Relaxed surfaces of TaCNbIn (P63/mmc)

Miller indices refer to the conventional cell with roughly a = 3.1 Å, c = 30.0 Å. A slab's termination, or an adsorbate's site, needn't be the most stable one. Unless it was free, the lattice is the bulk crystal's, which may come from another functional.

A (0001) slab (4 C, 4 In, 4 Nb and 4 Ta atoms), relaxed in r2SCAN:
16
Lattice="3.1502 0 0 -1.5751 2.7281 0 0 0 42.131" pbc="T T F"
In 0 1.819 7.416
Nb 1.575 0.909 9.864
C 0 0 11.112
Ta 0 1.819 12.317
Ta 1.575 0.909 14.774
C 0 0 15.991
Nb 0 1.819 17.234
In 1.575 0.909 19.642
In 1.575 0.909 22.489
Nb 0 1.819 24.897
C 0 0 26.14
Ta 1.575 0.909 27.357
Ta 0 1.819 29.815
C 0 0 31.019
Nb 1.575 0.909 32.267
In 0 1.819 34.715
